Relaxed crystal structures

BeCN2 (Pnma), relaxed in r2SCAN:
{"group": "Pnma", "cell": {"a": 4.243, "b": 3.011, "c": 9.671}, "sites": [["Be", "4c", 0.1901, 0.25, 0.4647], ["C", "4c", 0.6772, 0.25, 0.3118], ["N", "4c", 0.3516, 0.25, 0.3054], ["N", "4c", 0.7947, 0.25, 0.4391]]}
